Crystal record: NaTlRuF6 (F-43m)

This crystal was modelled from KTlRuF6 (F-43m; itself a constructed crystal) by replacing K by Na.

Method
Structure relaxed by r2SCAN in the program VASP. Relaxed separately: PBEsol (VASP) and the machine-learned potential SevenNet-l3i5.

Computing times, on virtual CPUs of a shared Intel Xeon server
Method | k-points | One run
r2SCAN (VASP) | 7×7×7 | not given
r2SCAN (GPAW) | 7×7×7 | 2.4 min on 6 CPUs
PBEsol (VASP) | 7×7×7 | not given
SevenNet-l3i5 | n/a | under 1 s on 1 CPU
One run is the wall time to compute the 9-atom cell from scratch, at fixed geometry with those k-points, plus any analysis of its bands, orbitals and charges, which differs between methods.

A machine-learned potential finds that this structure, once disturbed, distorts and gains at least 51 meV per atom. r2SCAN often misses the gap of magnetic compounds like this one. The density of states is a broadened average over interpolated bands, and can be 20% or more from the value at the Fermi level itself. The spins were started parallel, and another order may lie lower. A review of the runs doubts the density of states, as the average over energy may be far from the value at the Fermi level itself, and can even change the other way.

Structure
The crystal is cubic, F-43m (No. 216), with a = 8.251 Å. Its sites are F 24g (0.016, 1/4, 1/4); Na 4a (0, 0, 0); Ru 4c (1/4, 1/4, 1/4); Tl 4b (0, 0, 1/2).

Properties
Formation energy (eV/atom): r2SCAN gives −2.188, PBEsol gives −1.961, SevenNet-l3i5 gives −2.009
Spin moment per atom (μB): r2SCAN gives 0.22, PBEsol gives 0.22
Volume per atom (Å³): r2SCAN gives 15.60, PBEsol gives 15.58, SevenNet-l3i5 gives 16.49
Density of states at E_F (states/eV per atom): r2SCAN gives 0.86, PBEsol gives 0.84

It has no band gap in r2SCAN, and the states at the Fermi level are mainly Ru d. The hybrid HSE06 in the program VASP has no result, as it failed a test of convergence. PBEsol+DMFT in the program w2dynamics has no result, as its self-consistent loop didn't settle.

Stability
At 0 K, SevenNet-l3i5 finds it unstable, with imaginary vibration at the zone centre (down to 107i cm⁻¹).